Relaxed structures from a DFT study of an N dangling bond (backed by three Ga) near the interface of Si3N4 on the polar faces of Al0.25Ga0.75N

They can include metastable forms and reference structures, such as a clean host or a free molecule. Learned potentials proposed many of the starting structures, and made any amorphous part.

A periodic cell (Al40Ga110H41N292Si100, charge -1), relaxed in HSE06:
583
Lattice="11.0371 11.4701 0 -11.9201 11.4701 0 -0.3003 -0.2072 23.7841" pbc="T T T"
H -4.183 10.314 0.022
H 7.365 10.252 0.007
N 0.041 6.632 0.533
N -1.719 12.669 0.472
N 9.757 12.671 0.466
N -0.394 18.096 0.531
N -2.304 4.411 0.677
N -2.745 15.866 0.687
N 0.752 3.522 0.836
N 2.125 8.9 0.849
N -0.914 9.681 0.83
N -7.172 11.073 0.771
N 4.305 11.076 0.764
N -4.928 13.446 0.808
N 6.551 13.446 0.802
N -8.089 14.18 0.835
N 3.391 14.185 0.83
N 0.311 14.993 0.837
N -5.836 16.484 0.778
N 5.65 16.495 0.767
N 1.685 20.367 0.848
N -1.356 21.142 0.825
N -3.171 7.371 0.922
N -6.232 8.04 0.919
N 5.237 8.034 0.913
N -3.615 18.797 0.949
N 3.1 5.802 0.971
N -4.006 10.418 1.009
N 7.481 10.404 0.998
N -10.285 11.878 0.959
N 1.197 11.886 0.961
N 2.659 17.277 0.972
Ga -3.178 13.979 1.245
Ga 8.304 13.959 1.238
Ga -1.335 7.858 1.335
Al -2.225 10.972 1.319
Al 9.254 10.951 1.315
Ga -1.863 19.306 1.286
Al 0.404 1.672 1.351
Ga -0.525 4.87 1.393
Ga -3.644 5.571 1.444
Ga 1.793 7.051 1.375
Al 0.843 10.189 1.425
Ga -5.381 11.743 1.426
Ga 6.114 11.721 1.4
Ga -8.56 12.359 1.436
Ga 2.927 12.36 1.433
Al -0.035 13.151 1.355
Ga -6.228 14.664 1.403
Ga 5.247 14.654 1.397
Ga -0.975 16.351 1.393
Ga -4.074 17.083 1.444
Ga 1.335 18.519 1.377
Al 0.386 21.647 1.419
Ga 2.582 4.091 1.461
Al 4.771 6.265 1.456
Ga -4.489 8.63 1.547
Ga 7.044 8.561 1.485
Ga -7.58 9.326 1.497
Ga 3.917 9.322 1.489
Ga 2.135 15.565 1.457
Al 4.322 17.737 1.458
N -2.684 2.514 3.249
N -2.25 10.933 3.237
N 9.232 10.937 3.235
N 0.358 1.755 3.27
N -0.514 4.845 3.307
N -1.375 7.838 3.295
N 0.861 10.073 3.332
N -0.082 13.224 3.273
N -3.126 13.975 3.257
N -0.954 16.312 3.311
N -1.798 19.314 3.301
N 0.424 21.545 3.331
N 2.574 4.049 3.409
N -3.651 5.545 3.367
N -6.648 6.326 3.378
N 4.825 6.321 3.38
N 1.732 7.11 3.374
N 6.938 8.617 3.441
N -7.579 9.318 3.423
N 3.895 9.32 3.418
N -5.393 11.669 3.375
N 6.089 11.672 3.357
N -8.427 12.42 3.384
N 3.055 12.423 3.381
N -6.264 14.78 3.364
N 5.221 14.789 3.356
N 2.135 15.521 3.406
N -4.101 16.98 3.397
N 1.297 18.579 3.376
N -4.528 8.61 3.455
Ga -2.275 4.282 3.948
Al 3.045 5.826 3.917
Ga -0.93 9.645 3.931
Ga 7.451 10.416 3.948
Ga -10.235 11.91 3.911
Ga 1.248 11.916 3.912
Ga -1.821 12.709 3.941
Ga 9.656 12.704 3.936
Ga -4.92 13.48 3.927
Ga 6.558 13.474 3.916
Al 2.6 17.297 3.916
Ga -3.59 18.805 3.916
Ga -1.373 21.104 3.922
Ga 0.803 3.516 3.963
Ga -0.031 6.605 3.992
Ga -3.146 7.338 3.978
Al -6.262 8.076 4.015
Al 5.225 8.078 4.002
Al 2.143 8.852 3.994
Ga -4.024 10.432 3.97
Ga -7.134 11.139 4.035
Ga 4.352 11.138 4.024
Ga -8.017 14.219 3.989
Ga 3.463 14.222 3.985
Ga 0.359 14.992 3.962
Ga -2.719 15.752 3.953
Al -5.83 16.516 3.979
Al 5.649 16.521 3.974
Ga -0.479 18.081 3.987
Al 1.696 20.32 3.995
N 2.996 5.838 5.848
N 2.561 17.309 5.848
N -1.38 1.225 5.892
N 0.774 3.54 5.92
N -2.226 4.297 5.9
N -0.032 6.555 5.943
N -3.142 7.356 5.915
N -6.284 8.126 5.896
N 5.19 8.124 5.89
N -9.312 8.848 5.9
N 2.165 8.849 5.898
N -0.942 9.647 5.883
N -4.054 10.451 5.924
N 7.424 10.453 5.913
N -10.226 11.928 5.89
N 1.255 11.927 5.89
N -1.821 12.692 5.896
N -4.931 13.423 5.904
N 6.548 13.424 5.895
N -8.027 14.215 5.933
N 3.456 14.217 5.929
N 0.336 15.009 5.92
N -2.663 15.761 5.909
N -5.819 16.505 5.869
N 5.668 16.509 5.861
N -0.469 18.022 5.946
N -3.584 18.825 5.891
N -1.382 21.12 5.883
N -7.109 11.125 5.988
N 4.371 11.126 5.98
Ga -2.716 2.493 6.507
Ga 2.569 4.048 6.518
Al -0.495 4.797 6.521
Ga -3.604 5.553 6.496
Ga -6.705 6.315 6.513
Ga 4.774 6.317 6.509
Al 1.723 7.09 6.487
Ga -1.364 7.87 6.532
Ga -4.502 8.641 6.504
Ga 6.982 8.635 6.482
Al -7.585 9.361 6.522
Al 3.898 9.36 6.516
Ga -10.649 10.142 6.543
Ga 0.834 10.143 6.543
Ga -2.266 10.913 6.543
Ga 9.21 10.911 6.533
Al -5.372 11.68 6.531
Al 6.11 11.677 6.522
Ga -3.157 13.965 6.512
Ga -6.252 14.724 6.532
Ga 5.23 14.723 6.528
Ga 2.129 15.518 6.518
Al -0.935 16.268 6.521
Ga -4.044 17.03 6.48
Al 1.279 18.559 6.487
Ga -1.814 19.337 6.515
Ga 0.385 1.732 6.552
Ga -8.469 12.43 6.562
Ga 3.015 12.429 6.557
Ga -0.054 13.204 6.553
N -0.487 4.787 8.419
N -3.651 5.55 8.433
N 1.726 7.092 8.38
N -4.532 8.623 8.45
N 6.946 8.623 8.438
N -7.556 9.325 8.414
N 3.923 9.326 8.41
N -5.383 11.682 8.437
N 6.096 11.683 8.431
N -0.927 16.256 8.421
N -4.093 17.02 8.426
N 1.286 18.562 8.38
N 0.417 1.697 8.526
N -2.721 2.499 8.452
N 2.611 4.004 8.482
N -6.651 6.311 8.475
N 4.825 6.312 8.474
N -1.373 7.907 8.475
N -10.632 10.187 8.519
N 0.846 10.187 8.519
N -2.267 10.911 8.496
N 9.211 10.912 8.491
N -8.497 12.467 8.527
N 2.983 12.468 8.523
N -0.024 13.167 8.527
N -3.163 13.967 8.457
N -6.289 14.749 8.493
N 5.191 14.751 8.489
N 2.171 15.475 8.481
N -1.815 19.377 8.467
Ga -2.28 4.306 9.026
Al -5.372 5.029 9.048
Ga -0.038 6.599 9.023
Ga -3.165 7.356 9.015
Al -6.256 8.086 9.027
Al 5.225 8.086 9.02
Ga -2.722 15.779 9.022
Al -5.812 16.501 9.044
Ga -0.482 18.071 9.019
Ga -3.607 18.826 9.006
Ga -1.391 1.231 9.103
Ga 0.844 3.512 9.127
Ga 3.023 5.812 9.087
Ga -9.326 8.853 9.106
Ga 2.156 8.854 9.104
Ga -4.052 10.405 9.084
Ga 7.427 10.402 9.075
Ga -7.168 11.13 9.062
Ga 4.313 11.13 9.058
Ga -1.832 12.703 9.107
Ga -4.939 13.466 9.09
Ga 6.54 13.464 9.087
Al -8.023 14.225 9.1
Al 3.457 14.225 9.098
Ga 0.402 14.983 9.127
Ga 2.579 17.282 9.088
Ga -0.918 9.69 9.188
Al -10.204 11.919 9.164
Al 1.277 11.92 9.162
Ga -1.362 21.157 9.181
N -5.351 4.997 10.944
N -0.018 6.639 10.948
N -3.137 7.378 10.924
N -6.268 8.082 10.916
N 5.212 8.083 10.912
N -2.725 15.781 10.949
N -5.792 16.468 10.941
N -0.461 18.11 10.946
N -3.578 18.848 10.918
N -1.411 1.292 11.049
N -2.283 4.31 10.951
N 2.964 5.84 11.036
N -4.049 10.408 11.049
N 7.43 10.408 11.043
N -7.213 11.044 11.005
N 4.266 11.044 11.001
N -8.019 14.233 11.002
N 3.461 14.233 11
N 2.522 17.31 11.037
N 0.82 3.494 11.126
N -9.302 8.804 11.077
N 2.177 8.804 11.075
N -10.234 11.919 11.088
N 1.245 11.919 11.086
N -1.852 12.763 11.052
N -4.882 13.448 11.063
N 6.596 13.448 11.06
N 0.378 14.965 11.127
N -0.922 9.751 11.209
N -1.364 21.221 11.206
Ga -0.51 4.862 11.524
Ga -0.953 16.334 11.523
Al 0.353 1.706 11.643
Al -2.692 2.576 11.575
Ga -3.618 5.616 11.58
Ga -6.697 6.268 11.556
Ga 4.783 6.27 11.553
Ga -1.382 7.896 11.601
Ga -4.497 8.592 11.563
Ga 6.983 8.591 11.56
Al -7.554 9.261 11.599
Al 3.927 9.261 11.595
Ga -5.456 11.636 11.593
Ga 6.024 11.634 11.589
Al -0.088 13.177 11.643
Al -3.134 14.048 11.574
Ga -6.252 14.698 11.624
Ga 5.227 14.696 11.625
Ga -4.059 17.088 11.577
Ga -1.825 19.366 11.6
Al 1.668 7.07 11.674
Ga 9.131 11.023 11.747
Ga -8.446 12.434 11.702
Ga 3.034 12.433 11.7
Al 1.224 18.54 11.675
Ga 2.604 4.056 11.78
Ga -2.348 11.025 11.752
Ga 2.161 15.526 11.779
Ga -10.539 10.114 11.864
Ga 0.942 10.115 11.863
H 0.238 1.509 13.222
H -0.202 12.978 13.222
H -8.212 12.589 13.285
H 3.264 12.588 13.283
N -2.535 2.944 13.381
N 6.974 8.275 13.449
N -5.825 11.496 13.427
N 5.655 11.495 13.424
N -2.978 14.417 13.381
N -0.683 5.198 13.452
N -3.403 5.765 13.495
N -6.471 6.102 13.454
N 5.008 6.103 13.453
N 1.386 7.158 13.546
N -1.495 7.81 13.494
N -4.505 8.273 13.45
N -1.127 16.67 13.452
N -3.846 17.238 13.493
N 0.942 18.626 13.549
N -1.937 19.282 13.494
N -7.428 8.686 13.553
N 4.052 8.687 13.551
N 2.947 4.281 13.658
N -6.351 14.61 13.732
N 5.127 14.609 13.732
N 2.503 15.752 13.658
N -9.913 9.832 13.817
N 1.569 9.833 13.814
N -2.902 11.477 13.808
N 8.579 11.474 13.807
H -0.019 4.534 13.876
Si -2.326 4.563 13.928
H -7.222 9.619 13.944
H 4.259 9.62 13.941
H -5.381 14.864 13.944
H 6.097 14.866 13.945
Si -2.77 16.036 13.928
H -0.463 16.006 13.876
Si -3.09 7.407 14.007
Si -5.996 7.613 14.041
Si 5.484 7.614 14.041
Si -3.531 18.879 14.009
Si -0.22 6.84 14.113
Si -0.665 18.311 14.118
Si -7.373 16.124 14.214
Si 4.103 16.123 14.214
H 0.452 2.65 14.308
Si 2.378 8.348 14.312
H 0.006 14.124 14.308
Si 1.934 19.817 14.314
H -2.162 10.986 14.361
H 9.318 10.981 14.358
Si -4.524 11.199 14.49
Si 6.955 11.194 14.488
Si -6.311 12.826 14.455
Si 5.171 12.825 14.454
Si -3.079 13.2 14.566
Si 8.403 13.195 14.566
N 0.555 3.392 15.009
N 0.11 14.864 15.01
Si 2.174 3.91 15.125
Si -10.585 10.603 15.116
Si 0.897 10.609 15.11
N 6.823 12.862 15.148
Si 1.728 15.383 15.125
N -4.658 12.865 15.15
N -10.394 12.275 15.383
N 1.086 12.28 15.379
N -0.806 10.659 15.53
N -1.25 22.124 15.538
N -2.274 4.317 15.595
N -2.721 15.788 15.595
N -3.021 7.857 15.713
N -8.552 14.218 15.706
N 2.923 14.222 15.706
N -3.463 19.325 15.716
N -1.376 1.841 15.765
N -5.796 7.661 15.752
N 5.683 7.66 15.752
N -4.893 10.186 15.789
N 6.584 10.183 15.787
N -7.26 11.951 15.77
N 4.218 11.953 15.767
N -1.819 13.313 15.765
N -0.392 6.792 15.865
N -7.225 16.312 15.946
N 4.251 16.315 15.945
N -0.839 18.263 15.871
Si -0.861 3.461 16.026
N -8.675 8.052 16.005
N 2.803 8.052 16.003
Si -1.307 14.935 16.027
Si -0.097 0.81 16.14
Si -0.537 12.286 16.135
Si -8.897 12.657 16.145
Si 2.583 12.661 16.142
H -2.438 5.108 16.201
H -2.892 16.575 16.205
N 1.942 5.259 16.252
Si -4.449 8.596 16.29
Si 7.029 8.592 16.295
N 1.495 16.731 16.254
Si -1.677 7.587 16.748
Si -7.111 7.939 16.745
Si 4.368 7.937 16.746
N 1.28 10.027 16.747
N -10.202 10.022 16.753
Si -6.213 10.875 16.779
Si 5.266 10.875 16.775
Si -7.391 14.823 16.842
Si 4.085 14.826 16.84
Si -2.124 19.056 16.759
H -5.509 13.535 16.929
H 5.968 13.54 16.923
Si 0.487 5.756 17.005
Si 0.04 17.228 17.012
Si 3.434 5.403 17.057
Si -0.37 10.207 17.15
Si 2.989 16.876 17.055
Si -0.815 21.673 17.16
Si 2.505 9.168 17.444
N -7.242 9.584 17.375
N 4.236 9.585 17.371
N -0.414 4.221 17.466
Si -8.975 9.165 17.45
N -0.86 15.692 17.468
N -6.236 13.839 17.58
N 5.242 13.845 17.576
H -4.668 6.059 17.698
H -5.117 17.55 17.747
N -1.184 8.922 17.786
N -9.331 12.836 17.789
N 2.148 12.838 17.786
N -1.632 20.391 17.799
N -0.143 0.323 17.862
N -2.078 6.438 17.944
N -0.589 11.792 17.858
N 3.607 18.183 17.95
N 4.046 6.713 17.951
N -4.403 8.778 18.005
N 7.079 8.777 18.009
N -5.084 11.602 18.034
N 6.395 11.605 18.024
N -2.525 17.909 17.957
N 3.492 4.014 18.059
N 3.048 15.487 18.058
H -9.894 12.102 18.191
H 1.595 12.1 18.193
N 0.601 6.755 18.436
N 0.158 18.225 18.442
H -3.187 13.626 18.539
H 8.29 13.626 18.553
Si -3.549 6.002 18.653
Si -4.116 10.372 18.731
Si 7.361 10.375 18.724
Si -3.989 17.489 18.693
Si -9.243 14.208 18.8
Si 2.229 14.211 18.797
Si -1.417 3.9 18.906
Si -1.863 15.374 18.911
N -1.826 2.22 18.974
Si -6.024 12.764 19.015
Si 5.454 12.763 19.005
N -2.273 13.691 18.974
N -3.123 4.44 19.203
Si -0.91 6.522 19.228
N -9.371 8.852 19.186
N 2.105 8.853 19.18
N -3.565 15.916 19.218
Si -1.354 17.994 19.242
Si -1.117 0.693 19.278
N -2.506 10.682 19.349
N 8.969 10.688 19.343
Si -1.559 12.166 19.276
Si -1.374 9.307 19.486
Si -1.828 20.772 19.506
Si -4.98 8.135 19.569
Si 6.506 8.143 19.585
Si 4.277 6.292 19.674
Si 3.827 17.759 19.671
N 1.307 3.04 19.828
Si 1.602 7.274 19.784
N -6.942 11.412 19.812
N 4.529 11.423 19.798
N 0.858 14.507 19.824
Si 1.157 18.742 19.792
N -0.544 4.987 19.931
N -0.982 16.454 19.931
N -8.094 13.769 19.974
N 3.371 13.777 19.977
N -6.499 16.386 20.028
N 4.979 16.387 20.027
N 2.562 5.871 20.124
N -3.982 6.872 20.101
N -6.586 7.935 20.118
N 4.893 7.94 20.117
N 2.122 17.339 20.123
N -4.417 18.361 20.142
N -1.584 7.784 20.168
N -4.84 9.762 20.17
N 6.625 9.781 20.161
N -5.521 13.965 20.227
N 5.952 13.967 20.22
N -2.023 19.248 20.186
Si -4.376 4.065 20.296
Si -4.813 15.534 20.312
N -0.028 9.899 20.434
Si -9.765 10.071 20.424
Si 1.718 10.073 20.42
N -9.781 11.798 20.359
N 1.693 11.799 20.353
N -0.471 21.373 20.435
Si 1.13 4.668 20.47
Si 0.683 16.134 20.471
Si 4.787 9.761 20.647
Si -7.024 14.849 20.618
Si 4.45 14.849 20.612
Si -6.698 9.749 20.653
Si -8.149 12.209 20.657
Si 3.325 12.213 20.652
Si 1.128 1.607 20.908
H -0.385 10.713 20.948
Si 0.683 13.078 20.905
N -0.49 0.948 20.997
N -0.934 12.412 20.995
H -0.829 22.177 20.962
Si -2.787 7.383 21.32
H 0.147 8.228 21.346
N 0.693 7.369 21.396
N 0.262 18.837 21.402
Si -3.221 18.886 21.379
H -0.293 19.69 21.352
N -8.339 9.896 21.517
N 3.139 9.902 21.51
Si 7.274 10.15 21.75
Si -4.218 10.101 21.769
N -4.132 4.329 22.034
N -3.548 11.754 22.02
N 7.914 11.813 21.988
N -4.575 15.799 22.044
N 8.281 8.867 22.123
N 0.775 4.836 22.183
N -1.935 6.037 22.212
N -3.28 8.75 22.175
N 5.533 10.179 22.239
N 0.34 16.299 22.182
N -2.359 17.503 22.208
N -5.949 10.154 22.253
H -4.353 12.303 22.336
N -7.854 12.414 22.334
N 3.622 12.419 22.327
H 7.109 12.37 22.286
N -7.411 15.116 22.271
N 4.065 15.12 22.268
Si -1.672 1.272 22.374
N 1.668 2.303 22.395
N -1.366 3.048 22.382
H -6.014 6.141 22.398
H 5.445 6.135 22.401
Si -2.11 12.735 22.382
N 1.223 13.769 22.394
N -1.811 14.511 22.383
Si -0.168 6.244 22.494
Si -0.605 17.708 22.502
Si -2.52 4.412 22.69
Si -2.966 15.898 22.705
Si -7.429 10.831 22.807
Si 4.054 10.837 22.8
Si -6.155 16.227 22.813
Si 5.32 16.221 22.797
Si 0.371 3.355 22.897
Si -8.495 13.887 22.9
Si 2.975 13.887 22.895
Si -0.077 14.824 22.898
H 1.892 8.682 23.613
H -1.26 9.458 23.592
H 1.45 20.144 23.612
H -1.727 20.924 23.587
H -3.525 7.325 23.697
H -6.503 7.882 23.684
H 4.968 7.859 23.677
